Relaxed structures from a DFT study of these cases:
- an O vacancy near the interface of amorphous SiO2 on amorphous InGaZnO4 (model 2)
- an O vacancy with added F near the interface of amorphous SiO2 on amorphous InGaZnO4 (model 2)

They can include metastable forms and reference structures, such as a clean host or a free molecule. Learned potentials proposed many of the starting structures, and made any amorphous part.

A periodic cell (FGa20In20O149Si35Zn20, net moment 1 μB), relaxed in r2SCAN:
245
Lattice="11 0 0 0 11 0 0 0 26.7144" pbc="T T T"
O 6.99 1.449 0.143
In 8.411 5.796 0.106
In 10.991 9.023 0.064
Zn 9.026 1.148 0.233
O 3.516 9.039 0.15
O 7.251 3.954 0.531
Zn 10.726 3.506 0.616
O 6.708 6.912 0.746
O 6.793 9.489 0.905
Zn 5.904 0.187 1
O 9.743 10.531 0.99
Ga 2.541 10.51 1.103
Zn 2.655 7.551 1.242
O 9.72 7.785 1.277
Zn 2.352 2.542 1.732
O 3.953 6.234 1.695
O 4.226 0.038 1.787
O 9.535 2.398 1.784
O 1.433 9.166 1.81
O 1.018 4.062 2.014
O 9.073 5.319 2.106
O 1.619 0.84 2.15
In 8.483 9.216 2.263
Zn 10.556 0.718 2.446
Zn 10.693 6.554 2.37
In 7.889 3.433 2.581
In 5.716 6.657 2.596
O 1.478 6.827 2.944
O 3.534 3.321 2.966
In 2.832 5.237 3.191
O 6.595 1.984 3.334
O 7.464 7.634 3.461
Ga 4.555 10.25 3.455
O 8.93 10.805 3.535
Ga 1.617 8.583 3.638
O 6.742 5.061 3.651
O 3.522 8.746 3.709
In 0.052 3.603 3.796
Ga 8.482 5.976 3.849
O 6.355 10.176 3.757
Zn 4.819 2.388 4.013
O 0.154 1.627 4.248
Zn 1.908 0.816 4.25
Ga 7.353 0.66 4.414
O 9.134 4.064 4.407
O 4.433 6.25 4.431
O 10.053 6.74 4.438
O 3.848 0.622 4.471
O 0.904 10.004 4.62
Zn 10.077 0.084 5.145
O 1.537 4.635 5.076
Zn 6.876 8.675 5.117
Ga 5.73 5.141 5.339
Ga 3.706 7.708 5.458
O 8.621 1.336 5.639
O 4.573 3.628 5.606
O 1.781 7.771 5.554
O 5.016 9.006 5.97
Ga 2.762 3.605 6.114
In 0.242 6.319 6.123
O 8.298 9.562 6.11
O 6.16 0.965 6.207
O 6.654 6.74 6.152
O 2.357 1.787 6.276
In 9.018 3.237 6.406
O 7.036 4.234 6.427
In 4.285 0.079 6.487
Ga 1.081 9.463 6.466
O 10.963 10.949 6.936
O 3.958 6.667 7.047
Zn 6.113 2.688 7.244
O 9.552 5.29 7.15
Zn 7.828 0.381 7.265
Ga 7.737 5.798 7.346
O 2.677 9.894 7.255
Ga 0.88 1.463 7.395
O 10.864 2.989 7.428
Zn 5.549 7.744 7.49
O 10.879 8.314 7.49
Ga 9.067 8.85 7.578
O 2.769 4.1 7.88
O 8.01 2.262 8.117
O 1.048 6.096 8.231
Ga 2.947 5.927 8.361
O 8.273 7.399 8.399
O 4.423 0.626 8.563
Zn 10.992 4.487 8.646
Zn 3.327 2.493 8.833
O 8.363 10.137 8.783
O 5.388 3.071 8.996
O 1.658 1.396 9.075
O 7.161 5.289 9.097
O 5.403 8.711 9.071
In 3.544 9.724 9.15
Ga 0.654 7.797 9.271
O 2.57 7.774 9.568
Ga 8.555 2.698 9.788
O 4.094 5.706 9.848
Ga 8.718 6.182 9.846
Ga 5.627 4.646 9.917
Zn 9.828 10.621 9.993
O 0.436 9.538 10.115
O 9.94 1.544 10.176
O 9.443 4.384 10.172
In 7.052 8.985 10.255
In 5.229 1.344 10.421
O 10.387 7.009 10.397
Ga 0.692 2 10.484
O 3.638 2.663 10.823
O 1.011 3.825 10.822
O 3.518 10.652 11.036
O 7.322 2.176 11.098
Ga 3.69 7.106 11.11
O 7.904 7.171 11.196
O 6.097 10.627 11.32
O 8.731 9.81 11.525
Ga 2.722 3.975 11.618
In 1.606 10.155 11.718
O 5.874 4.76 11.76
Zn 10.467 4.47 11.895
O 5.307 7.844 11.868
O 0.871 1.105 12.073
In 9.661 8.047 12.204
O 2.889 5.754 12.256
O 2.75 8.344 12.259
In 7.639 0.453 12.42
Zn 6.889 3.402 12.662
In 4.473 9.675 12.694
In 6.701 6.426 12.757
F 10.842 6.206 12.889
Zn 1.581 7.137 13.235
O 2.612 3.427 13.391
O 0.335 8.883 13.374
O 6.178 1.848 13.499
O 8.13 4.721 13.485
O 10.38 3.476 13.63
O 8.293 7.513 13.825
O 2.372 10.531 13.774
O 8.973 0.78 13.86
In 1.018 2.068 13.865
O 5.59 10.478 14.216
In 3.482 5.064 14.252
O 5.298 6.187 14.403
Si 1.127 9.829 14.497
Si 9.181 4.091 14.581
Si 5.611 0.997 14.767
O 0.135 0.028 14.976
Si 9.5 0.006 15.138
O 2.179 6.52 15.085
O 4.151 1.541 15.237
Si 8.218 8.09 15.339
O 8.927 9.521 15.297
O 8.296 3.044 15.441
O 4.065 8.216 15.627
O 1.643 2.478 15.721
O 9.848 5.04 15.738
Si 5.328 7.204 15.697
O 6.644 8.097 15.739
O 1.497 8.947 15.793
O 6.593 1.168 16.064
Si 3.165 2.418 16.146
Si 2.559 7.773 16.077
O 3.878 3.989 16.166
O 9.185 0.797 16.502
Si 7.983 1.871 16.506
O 8.928 7.275 16.523
O 5.132 6.206 16.958
Si 9.403 5.844 17.084
Si 4.655 4.741 17.441
O 3.165 1.953 17.677
O 2.583 7.498 17.651
O 5.909 3.874 17.89
O 8.209 5.09 17.876
O 7.99 2.444 18.014
O 10.56 6.132 18.176
O 0.751 0.777 18.408
Si 7.402 3.85 18.527
O 3.628 4.851 18.654
Si 2.017 1.768 18.794
Si 2.582 7.913 19.218
O 1.397 3.184 19.264
O 9.871 9.765 19.257
O 2.999 9.45 19.469
Si 10.858 0.043 19.565
Si 10.857 6.536 19.728
O 1.123 7.533 19.771
O 2.894 1.079 19.972
O 7.396 3.896 20.135
O 3.638 7.037 20.052
Si 3.799 5.444 20.164
O 9.929 1.13 20.35
O 9.684 7.416 20.437
O 0.14 5.145 20.527
Si 2.564 10.603 20.536
Si 9.29 8.983 20.606
O 0.966 10.501 20.63
Si 1.265 3.978 20.671
O 5.269 5.232 20.718
O 2.667 4.713 21.043
O 7.698 9.046 20.963
Si 6.502 4.449 21.378
Si 9.393 0.587 21.793
O 0.988 2.845 21.788
O 9.825 9.975 21.833
O 7.771 0.537 21.881
O 3.197 10.488 21.986
O 5.875 3.236 22.239
Si 7.24 10.013 22.22
O 7.334 5.476 22.27
O 5.649 9.873 22.314
O 10.034 1.512 22.944
Si 4.407 10.61 23.029
Si 0.46 2.256 23.19
O 4.89 1.103 23.392
O 9.617 4.992 23.406
O 8.806 7.411 23.366
Si 8.259 5.885 23.533
Si 5.317 2.635 23.615
O 7.846 9.743 23.706
O 1.384 1.209 24.03
O 3.96 3.367 24.177
O 0.47 3.48 24.226
O 0.94 6.005 24.279
Si 8.868 8.672 24.385
O 3.89 9.915 24.38
Si 10.776 4.895 24.504
O 6.474 2.835 24.744
O 3.213 7.35 24.799
O 10.31 9.169 24.835
O 7.562 5.645 24.939
Si 2.056 6.374 25.393
Si 3.997 8.656 25.378
O 5.579 8.32 25.452
Si 1.213 1.262 25.659
Si 3.47 3.523 25.713
O 8.154 8.197 25.79
O 2.758 4.959 25.909
O 10.234 4.907 26.052
O 10.793 1.828 26.194
O 2.389 2.359 26.245
O 1.54 10.801 26.26
Si 6.381 2.914 26.369
O 1.3 7.145 26.595
Si 6.733 8.257 26.551
O 4.772 3.181 26.66

A periodic cell (FGa20In20O149Si35Zn20, charge +1), relaxed in r2SCAN:
245
Lattice="11 0 0 0 11 0 0 0 26.7144" pbc="T T T"
In 8.419 5.808 0.091
In 0.001 9.034 0.053
O 7.015 1.464 0.168
O 3.527 9.048 0.157
Zn 9.044 1.169 0.25
O 7.267 3.963 0.533
Zn 10.755 3.523 0.584
O 6.715 6.914 0.741
O 6.799 9.49 0.905
Zn 5.907 0.185 0.969
O 9.752 10.546 1.002
Ga 2.554 10.506 1.109
Zn 2.665 7.558 1.236
O 9.731 7.802 1.268
Zn 2.385 2.52 1.71
O 3.962 6.237 1.675
O 4.242 0.053 1.787
O 9.589 2.434 1.83
O 1.444 9.164 1.821
O 1.059 4.063 1.982
O 9.098 5.33 2.1
O 1.636 0.832 2.17
Zn 10.715 6.575 2.34
In 8.492 9.225 2.252
Zn 10.581 0.694 2.453
In 7.897 3.45 2.574
In 5.725 6.658 2.581
O 3.547 3.304 2.962
O 1.488 6.822 2.962
In 2.835 5.217 3.142
O 6.623 1.997 3.343
O 7.478 7.647 3.443
Ga 4.575 10.265 3.452
O 6.763 5.069 3.637
Ga 1.639 8.587 3.644
O 8.939 10.797 3.553
In 0.011 3.551 3.692
O 3.548 8.755 3.703
Ga 8.499 5.992 3.833
O 6.371 10.192 3.775
Zn 4.842 2.381 3.996
Zn 1.913 0.806 4.271
O 0.157 1.615 4.261
Ga 7.375 0.676 4.42
O 9.158 4.084 4.417
O 4.447 6.242 4.396
O 10.063 6.783 4.411
O 3.86 0.624 4.484
O 0.911 9.995 4.639
O 1.539 4.58 5.024
Zn 6.927 8.694 5.107
Zn 10.079 0.08 5.158
Ga 5.742 5.149 5.324
Ga 3.745 7.706 5.431
O 1.817 7.779 5.546
O 4.591 3.619 5.585
O 8.633 1.356 5.653
In 0.321 6.255 5.981
O 5.041 9.007 5.967
Ga 2.772 3.551 6.055
O 6.711 6.768 6.082
O 6.167 0.969 6.225
O 8.314 9.586 6.166
O 2.316 1.761 6.278
In 9.037 3.248 6.431
O 7.051 4.251 6.418
In 4.311 0.052 6.486
Ga 1.084 9.465 6.486
O 10.959 10.961 6.939
O 4.082 6.621 6.986
O 9.585 5.309 7.081
Zn 6.126 2.705 7.232
Zn 7.836 0.372 7.283
Ga 7.781 5.843 7.288
O 2.695 9.88 7.253
Ga 0.837 1.489 7.416
Zn 5.623 7.755 7.462
O 10.847 3.032 7.559
O 10.898 8.383 7.595
Ga 9.067 8.86 7.645
O 2.836 4.005 7.836
O 1.238 6.119 7.947
O 7.996 2.231 8.137
Ga 3.053 5.814 8.224
O 8.275 7.39 8.397
O 4.409 0.622 8.575
Zn 10.995 4.67 8.621
Zn 3.281 2.401 8.818
O 8.296 10.1 8.86
O 5.402 3.078 8.992
O 7.09 5.351 9.01
O 5.367 8.689 9.049
O 1.615 1.291 9.092
In 3.531 9.716 9.148
Ga 0.622 7.595 9.21
O 2.455 7.859 9.662
Ga 8.494 2.561 9.848
O 4.077 5.741 9.794
Ga 8.662 6.038 9.835
Ga 5.614 4.668 9.878
O 10.531 6.249 9.889
O 9.909 1.423 10.174
Zn 9.647 10.541 10.192
In 6.939 8.935 10.329
In 5.252 1.39 10.389
Ga 0.647 1.913 10.495
O 9.062 4.22 10.465
O 10.959 9.031 10.592
O 3.61 2.644 10.79
O 0.942 3.727 10.852
O 3.323 10.566 11.026
O 7.238 2.029 11.142
Ga 3.655 7.086 11.1
O 8.074 7.16 11.193
O 5.904 10.617 11.318
Ga 2.659 3.913 11.616
O 5.92 4.778 11.702
O 8.472 9.809 11.667
In 1.49 9.992 11.746
O 5.345 7.844 11.807
Zn 10.38 4.437 11.864
O 0.818 0.995 12.085
O 2.874 5.696 12.224
In 9.639 8.179 12.284
O 2.774 8.266 12.344
In 7.373 0.374 12.614
Zn 6.949 3.408 12.596
F 10.813 6.316 12.652
In 6.752 6.413 12.732
In 4.379 9.69 12.702
Zn 1.557 7.082 13.274
O 2.605 3.382 13.389
O 8.108 4.719 13.518
O 0.341 8.854 13.461
O 6.098 1.994 13.576
O 10.383 3.506 13.641
O 8.923 0.748 13.847
In 0.975 2.047 13.844
O 8.295 7.493 13.841
O 2.386 10.48 13.789
O 5.652 10.576 14.118
In 3.483 5.031 14.235
O 5.28 6.189 14.339
Si 9.176 4.096 14.6
Si 1.14 9.827 14.555
Si 5.573 1.069 14.802
O 0.122 0.033 14.965
O 2.173 6.493 15.094
Si 9.479 10.998 15.131
O 4.084 1.476 15.279
O 8.933 9.499 15.277
Si 8.199 8.081 15.354
O 8.326 3.026 15.46
O 4.05 8.204 15.588
O 1.598 2.472 15.701
O 9.834 5.071 15.738
Si 5.312 7.188 15.652
O 6.614 8.105 15.696
O 1.499 8.941 15.845
O 6.567 1.191 16.085
O 3.863 3.965 16.146
Si 2.559 7.753 16.089
Si 3.11 2.409 16.154
O 9.156 0.761 16.506
Si 7.979 1.863 16.525
O 8.878 7.276 16.556
O 5.124 6.175 16.898
Si 9.385 5.847 17.103
Si 4.649 4.722 17.424
O 3.115 1.973 17.687
O 2.618 7.477 17.656
O 5.905 3.859 17.874
O 8.2 5.073 17.88
O 7.989 2.43 18.03
O 10.546 6.138 18.184
O 0.72 0.779 18.414
Si 7.392 3.836 18.534
O 3.63 4.854 18.64
Si 1.978 1.772 18.812
Si 2.587 7.911 19.224
O 1.36 3.189 19.274
O 9.843 9.77 19.266
O 3.001 9.449 19.468
Si 10.838 0.039 19.576
Si 10.852 6.546 19.736
O 1.119 7.541 19.755
O 2.867 1.08 19.977
O 7.386 3.885 20.139
O 3.633 7.031 20.061
Si 3.797 5.437 20.158
O 9.923 1.132 20.37
O 9.68 7.423 20.448
O 0.137 5.161 20.542
Si 2.551 10.599 20.536
Si 9.275 8.985 20.619
O 0.954 10.482 20.624
Si 1.251 3.986 20.682
O 5.266 5.222 20.711
O 2.667 4.703 21.035
O 7.684 9.046 20.978
Si 6.499 4.449 21.381
Si 9.384 0.588 21.811
O 0.977 2.857 21.803
O 9.814 9.975 21.846
O 7.761 0.54 21.898
O 3.183 10.49 21.988
Si 7.227 10.015 22.231
O 5.879 3.241 22.251
O 7.337 5.481 22.262
O 5.636 9.876 22.324
O 10.03 1.51 22.964
Si 4.392 10.614 23.03
Si 0.453 2.259 23.201
O 4.876 1.107 23.398
O 9.623 4.998 23.399
O 8.814 7.415 23.368
Si 8.262 5.888 23.524
Si 5.318 2.634 23.62
O 7.832 9.741 23.719
O 1.383 1.212 24.039
O 3.968 3.376 24.189
O 0.465 3.479 24.245
O 0.951 6.007 24.279
Si 8.868 8.678 24.383
O 3.876 9.921 24.385
Si 10.781 4.903 24.496
O 6.476 2.823 24.754
O 3.221 7.349 24.815
O 10.307 9.187 24.836
O 7.564 5.642 24.931
Si 2.06 6.373 25.399
Si 4 8.663 25.379
O 5.584 8.334 25.451
Si 1.22 1.262 25.665
Si 3.479 3.527 25.721
O 8.163 8.191 25.793
O 2.755 4.957 25.924
O 10.24 4.925 26.048
O 10.803 1.83 26.214
O 2.403 2.353 26.256
O 1.538 10.801 26.274
Si 6.391 2.921 26.374
Si 6.739 8.26 26.545
O 1.302 7.147 26.601
O 4.782 3.186 26.674

A periodic cell (FGa20In20O149Si35Zn20, charge +1), relaxed in r2SCAN:
245
Lattice="11 0 0 0 11 0 0 0 26.7144" pbc="T T T"
In 8.396 5.787 0.09
In 10.987 9.034 0.066
Zn 9.023 1.163 0.238
O 6.987 1.454 0.164
O 3.518 9.048 0.159
O 7.248 3.953 0.54
Zn 10.729 3.519 0.609
O 6.705 6.906 0.753
O 6.786 9.481 0.911
Zn 5.885 0.169 0.962
O 9.737 10.547 0.999
Ga 2.54 10.516 1.105
Zn 2.655 7.56 1.239
O 9.727 7.811 1.301
Zn 2.357 2.552 1.716
O 3.947 6.242 1.707
O 4.224 0.05 1.792
O 9.55 2.419 1.811
O 1.437 9.174 1.82
O 1.022 4.081 2.013
O 9.071 5.334 2.107
O 1.619 0.85 2.159
In 8.48 9.229 2.263
Zn 10.561 0.721 2.443
Zn 10.697 6.558 2.356
In 7.888 3.444 2.583
In 5.714 6.66 2.598
O 3.5 3.317 3.004
O 1.47 6.833 2.963
In 2.821 5.243 3.191
O 6.598 2.011 3.365
O 7.456 7.645 3.468
Ga 4.553 10.262 3.456
O 8.928 10.812 3.545
Ga 1.614 8.591 3.639
O 6.745 5.072 3.657
O 3.519 8.758 3.728
In 0.038 3.594 3.77
Ga 8.483 5.992 3.844
O 6.349 10.188 3.773
Zn 4.815 2.397 4.021
Zn 1.911 0.822 4.238
O 0.16 1.634 4.268
Ga 7.356 0.669 4.414
O 9.141 4.073 4.415
O 4.428 6.255 4.437
O 3.845 0.629 4.479
O 10.045 6.753 4.455
O 0.905 10.007 4.629
Zn 10.08 0.093 5.147
O 1.515 4.635 5.089
Zn 6.869 8.685 5.12
Ga 5.728 5.147 5.339
Ga 3.702 7.715 5.461
O 8.616 1.336 5.649
O 4.569 3.639 5.621
O 1.773 7.773 5.571
O 5.012 9.012 5.985
Ga 2.754 3.613 6.117
In 0.24 6.316 6.118
O 8.284 9.568 6.127
O 6.151 0.972 6.225
O 6.648 6.743 6.158
O 2.369 1.794 6.303
In 9.017 3.236 6.405
O 7.04 4.238 6.423
In 4.277 0.086 6.492
Ga 1.078 9.465 6.471
O 10.959 10.95 6.941
O 3.95 6.676 7.051
Zn 6.11 2.698 7.238
O 9.556 5.29 7.154
Zn 7.819 0.38 7.269
Ga 7.739 5.798 7.34
O 2.67 9.903 7.268
Ga 0.878 1.461 7.398
O 10.855 2.982 7.441
Zn 5.547 7.745 7.49
O 10.871 8.324 7.505
Ga 9.059 8.854 7.588
O 2.756 4.109 7.886
O 8.005 2.264 8.123
O 1.038 6.1 8.232
Ga 2.938 5.935 8.359
O 8.272 7.394 8.395
O 4.42 0.624 8.575
Zn 10.989 4.487 8.642
Zn 3.313 2.494 8.828
O 8.345 10.132 8.798
O 5.377 3.081 8.988
O 1.65 1.392 9.082
O 7.157 5.286 9.088
O 5.395 8.699 9.079
In 3.545 9.722 9.152
Ga 0.638 7.799 9.272
O 2.551 7.784 9.569
Ga 8.546 2.694 9.793
O 4.091 5.72 9.843
Ga 8.706 6.179 9.843
Ga 5.62 4.655 9.909
Zn 9.794 10.627 10.019
O 0.392 9.528 10.142
O 9.932 1.545 10.188
O 9.434 4.382 10.174
In 7.03 8.985 10.271
In 5.237 1.363 10.41
O 10.373 7.003 10.396
Ga 0.686 1.995 10.489
O 3.638 2.663 10.818
O 1.005 3.82 10.824
O 3.493 10.633 11.036
O 7.306 2.167 11.095
Ga 3.684 7.1 11.115
O 7.889 7.169 11.188
O 6.067 10.638 11.304
O 8.691 9.803 11.538
Ga 2.715 3.962 11.625
O 5.878 4.764 11.746
In 1.587 10.144 11.717
Zn 10.458 4.466 11.893
O 5.301 7.856 11.869
O 0.874 1.101 12.077
In 9.647 8.045 12.199
O 2.892 5.739 12.257
O 2.736 8.325 12.257
In 7.58 0.437 12.454
Zn 6.892 3.409 12.657
In 4.436 9.672 12.709
In 6.693 6.425 12.757
F 10.835 6.21 12.876
Zn 1.576 7.122 13.241
O 0.323 8.883 13.347
O 2.604 3.414 13.391
O 6.149 1.874 13.494
O 8.135 4.726 13.462
O 10.378 3.484 13.624
O 8.971 0.782 13.83
O 8.287 7.507 13.811
O 2.376 10.499 13.766
In 0.998 2.067 13.87
O 5.613 10.498 14.174
In 3.467 5.046 14.267
O 5.281 6.172 14.384
Si 1.115 9.816 14.485
Si 9.175 4.099 14.575
Si 5.598 1.01 14.763
O 0.127 0.025 14.946
Si 9.489 0.008 15.116
O 2.165 6.505 15.081
O 4.131 1.519 15.239
Si 8.205 8.09 15.326
O 8.91 9.524 15.264
O 8.286 3.046 15.418
O 4.047 8.208 15.592
O 1.631 2.471 15.718
O 9.836 5.051 15.73
Si 5.311 7.196 15.679
O 6.626 8.091 15.703
O 1.47 8.925 15.774
O 6.589 1.174 16.049
Si 2.546 7.764 16.071
Si 3.151 2.404 16.153
O 3.87 3.974 16.16
O 9.181 0.802 16.476
Si 7.979 1.878 16.495
O 8.912 7.281 16.512
O 5.111 6.198 16.935
Si 9.391 5.852 17.083
Si 4.646 4.734 17.438
O 2.585 7.507 17.642
O 3.15 1.946 17.682
O 5.904 3.871 17.877
O 8.194 5.095 17.865
O 7.992 2.451 17.999
O 10.546 6.141 18.172
O 0.739 0.775 18.417
Si 7.396 3.852 18.522
O 3.619 4.848 18.648
Si 2.004 1.764 18.807
Si 2.578 7.916 19.217
O 1.388 3.183 19.268
O 9.857 9.768 19.266
O 2.993 9.452 19.469
Si 10.848 0.042 19.577
Si 10.848 6.54 19.728
O 1.118 7.532 19.76
O 2.884 1.077 19.982
O 3.636 7.036 20.041
O 7.388 3.892 20.128
Si 3.792 5.443 20.16
O 9.923 1.131 20.365
O 9.679 7.419 20.442
O 0.13 5.148 20.523
Si 2.555 10.599 20.543
Si 9.281 8.984 20.617
O 0.958 10.494 20.636
Si 1.256 3.983 20.673
O 5.262 5.225 20.709
O 2.659 4.718 21.04
O 7.69 9.045 20.977
Si 6.498 4.45 21.373
Si 9.388 0.586 21.807
O 0.979 2.857 21.797
O 9.817 9.974 21.845
O 7.766 0.537 21.901
O 3.187 10.481 21.994
O 5.877 3.246 22.248
Si 7.232 10.013 22.233
O 7.335 5.483 22.256
O 5.642 9.876 22.326
O 10.032 1.512 22.959
Si 4.398 10.614 23.033
Si 0.454 2.262 23.197
O 4.875 1.111 23.391
O 9.61 4.988 23.409
O 8.809 7.407 23.375
Si 8.252 5.883 23.526
Si 5.312 2.638 23.618
O 7.834 9.735 23.722
O 1.382 1.218 24.04
O 3.958 3.376 24.188
O 0.465 3.482 24.241
O 0.931 6.012 24.288
Si 8.864 8.669 24.391
O 3.888 9.927 24.393
Si 10.769 4.899 24.505
O 6.464 2.827 24.756
O 3.203 7.359 24.812
O 10.301 9.177 24.846
O 7.544 5.638 24.928
Si 2.046 6.38 25.401
Si 3.993 8.663 25.382
O 5.574 8.318 25.46
Si 1.208 1.27 25.666
Si 3.466 3.533 25.719
O 8.156 8.181 25.801
O 2.75 4.966 25.922
O 10.226 4.916 26.057
O 10.79 1.835 26.212
O 2.386 2.367 26.261
O 1.531 10.809 26.271
Si 6.372 2.914 26.376
O 1.292 7.149 26.608
Si 6.731 8.249 26.553
O 4.765 3.189 26.676

A periodic cell (FGa20In20O149Si35Zn20, charge +1), relaxed in HSE06:
245
Lattice="11 0 0 0 11 0 0 0 26.7144" pbc="T T T"
In 8.342 5.688 0.046
O 6.952 1.406 0.135
In 10.997 9.042 0.072
O 3.534 9.065 0.128
Zn 9.01 1.15 0.204
O 7.227 3.897 0.534
Zn 10.712 3.511 0.613
O 6.727 6.866 0.743
Zn 5.867 0.091 0.908
O 6.811 9.432 0.914
O 9.745 10.557 0.985
Ga 2.547 10.534 1.097
Zn 2.684 7.58 1.223
O 9.789 7.865 1.355
Zn 2.342 2.589 1.719
O 3.981 6.278 1.73
O 4.232 0.028 1.795
O 9.506 2.401 1.761
O 1.471 9.183 1.812
O 0.984 4.09 2.027
O 1.634 0.87 2.147
O 9.052 5.338 2.067
Zn 10.728 6.534 2.324
In 8.513 9.239 2.261
Zn 10.559 0.755 2.418
In 7.904 3.441 2.589
In 5.75 6.667 2.599
O 3.484 3.353 3.013
O 1.498 6.841 2.961
In 2.862 5.285 3.207
O 6.606 2.045 3.396
O 7.47 7.656 3.464
Ga 4.555 10.28 3.473
O 8.926 10.819 3.538
Ga 1.629 8.601 3.632
O 6.766 5.089 3.66
In 0.085 3.624 3.821
Ga 8.502 6 3.807
O 3.523 8.78 3.752
O 6.346 10.207 3.789
Zn 4.808 2.422 4.025
Zn 1.911 0.82 4.224
O 0.166 1.652 4.239
Ga 7.366 0.679 4.4
O 9.161 4.061 4.386
O 4.45 6.281 4.444
O 10.072 6.715 4.431
O 3.848 0.645 4.495
O 0.916 10.012 4.622
Zn 10.092 0.119 5.135
O 1.532 4.662 5.106
Zn 6.876 8.7 5.122
Ga 5.75 5.168 5.34
Ga 3.708 7.737 5.467
O 8.611 1.341 5.644
O 4.578 3.678 5.616
O 1.774 7.792 5.572
O 5.019 9.027 5.995
Ga 2.775 3.644 6.133
In 0.253 6.345 6.11
O 8.292 9.571 6.137
O 6.647 6.745 6.177
O 6.146 0.985 6.255
O 2.372 1.835 6.306
In 9.008 3.241 6.382
O 7.058 4.247 6.423
In 4.288 0.097 6.506
Ga 1.094 9.489 6.469
O 10.988 10.978 6.921
O 9.563 5.302 7.115
O 3.93 6.711 7.061
Zn 7.822 0.384 7.264
Zn 6.131 2.713 7.255
Ga 7.753 5.805 7.341
O 2.686 9.919 7.275
Ga 0.885 1.495 7.393
O 10.841 2.998 7.41
Zn 5.537 7.755 7.498
O 10.884 8.356 7.51
Ga 9.069 8.86 7.592
O 2.774 4.142 7.896
O 8.024 2.277 8.126
O 1.027 6.119 8.229
Ga 2.93 5.967 8.373
O 8.3 7.39 8.384
O 4.411 0.637 8.592
Zn 10.938 4.52 8.589
O 8.355 10.13 8.801
Zn 3.307 2.525 8.852
O 5.39 3.1 9.002
O 1.636 1.445 9.082
O 7.16 5.309 9.089
O 5.408 8.724 9.084
In 3.556 9.726 9.157
Ga 0.632 7.82 9.279
O 2.543 7.79 9.575
Ga 8.556 2.705 9.797
O 4.104 5.752 9.843
Ga 5.625 4.68 9.912
Ga 8.696 6.206 9.855
Zn 9.793 10.639 10.031
O 9.935 1.558 10.207
O 9.439 4.403 10.165
O 0.397 9.547 10.151
In 7.03 9.022 10.271
In 5.252 1.385 10.397
O 10.354 7.044 10.405
Ga 0.686 1.999 10.512
O 3.668 2.681 10.837
O 1.014 3.803 10.889
O 3.477 10.606 11.039
O 7.316 2.179 11.1
Ga 3.673 7.098 11.132
O 7.869 7.202 11.188
O 6.064 10.666 11.293
O 8.675 9.817 11.541
Ga 2.719 3.946 11.665
O 5.909 4.786 11.743
In 1.581 10.137 11.73
Zn 10.454 4.465 11.906
O 5.278 7.865 11.888
O 0.889 1.1 12.095
In 9.625 8.067 12.206
O 2.91 5.724 12.273
O 2.716 8.315 12.263
In 7.567 0.451 12.454
Zn 6.89 3.419 12.67
In 4.419 9.671 12.703
In 6.678 6.449 12.756
F 10.823 6.213 12.869
Zn 1.562 7.116 13.25
O 0.305 8.88 13.349
O 2.619 3.418 13.43
O 6.157 1.872 13.503
O 8.137 4.713 13.498
O 10.371 3.457 13.633
O 8.267 7.514 13.809
O 2.359 10.481 13.769
O 8.93 0.718 13.861
In 1.005 2.073 13.88
O 5.584 10.501 14.157
In 3.469 5.056 14.287
O 5.279 6.178 14.392
Si 1.099 9.806 14.488
Si 9.178 4.07 14.593
Si 5.596 1.002 14.76
O 0.115 0.013 14.952
O 2.171 6.506 15.084
Si 9.481 10.968 15.14
O 4.139 1.526 15.241
Si 8.198 8.064 15.337
O 8.946 9.473 15.309
O 8.3 3.01 15.437
O 4.046 8.205 15.604
O 1.639 2.446 15.726
O 9.854 5.008 15.747
Si 5.309 7.196 15.688
O 6.62 8.094 15.71
O 1.464 8.914 15.77
O 6.586 1.144 16.045
Si 2.546 7.764 16.073
Si 3.157 2.401 16.157
O 3.866 3.975 16.169
O 9.167 0.76 16.497
Si 7.973 1.84 16.502
O 8.874 7.214 16.506
O 5.112 6.193 16.936
Si 9.4 5.813 17.09
Si 4.655 4.73 17.439
O 2.583 7.499 17.64
O 3.165 1.942 17.684
O 5.919 3.87 17.854
O 8.233 5.041 17.892
O 7.967 2.405 18.007
O 10.555 6.145 18.164
O 0.76 0.774 18.419
Si 7.396 3.815 18.522
O 3.645 4.841 18.659
Si 2.025 1.758 18.809
Si 2.588 7.909 19.21
O 1.413 3.175 19.275
O 9.881 9.768 19.255
O 3.002 9.444 19.452
Si 10.869 0.038 19.573
Si 10.862 6.536 19.717
O 1.135 7.519 19.757
O 2.907 1.064 19.976
O 3.651 7.037 20.033
O 7.365 3.857 20.123
Si 3.804 5.447 20.164
O 9.941 1.125 20.355
O 9.7 7.422 20.429
O 0.14 5.141 20.505
Si 2.574 10.587 20.53
Si 9.303 8.984 20.6
O 0.978 10.491 20.629
Si 1.268 3.985 20.669
O 5.266 5.232 20.727
O 2.663 4.73 21.038
O 7.715 9.044 20.959
Si 6.5 4.441 21.368
Si 9.409 0.582 21.795
O 0.991 2.868 21.797
O 9.836 9.972 21.828
O 7.791 0.528 21.896
O 3.214 10.451 21.974
O 7.362 5.471 22.223
Si 7.265 10.002 22.221
O 5.88 3.246 22.251
O 5.676 9.873 22.306
O 10.048 1.51 22.942
Si 4.425 10.599 23.006
Si 0.462 2.267 23.19
O 4.876 1.101 23.361
O 9.619 4.983 23.404
O 8.819 7.391 23.37
Si 8.259 5.871 23.502
Si 5.307 2.624 23.605
O 7.861 9.716 23.71
O 1.386 1.225 24.035
O 3.955 3.358 24.174
O 0.464 3.482 24.236
O 0.935 6.005 24.294
Si 8.879 8.646 24.389
O 3.934 9.907 24.367
Si 10.772 4.896 24.503
O 6.451 2.8 24.75
O 3.213 7.357 24.794
O 7.525 5.614 24.885
O 10.31 9.15 24.857
Si 2.061 6.382 25.39
Si 4.014 8.653 25.365
O 5.588 8.29 25.47
Si 1.208 1.282 25.657
Si 3.465 3.53 25.7
O 8.172 8.148 25.793
O 2.777 4.973 25.903
O 10.212 4.91 26.046
O 10.789 1.837 26.196
O 2.373 2.387 26.252
O 1.541 10.827 26.266
Si 6.348 2.866 26.366
Si 6.754 8.209 26.55
O 1.319 7.149 26.601
O 4.751 3.167 26.661
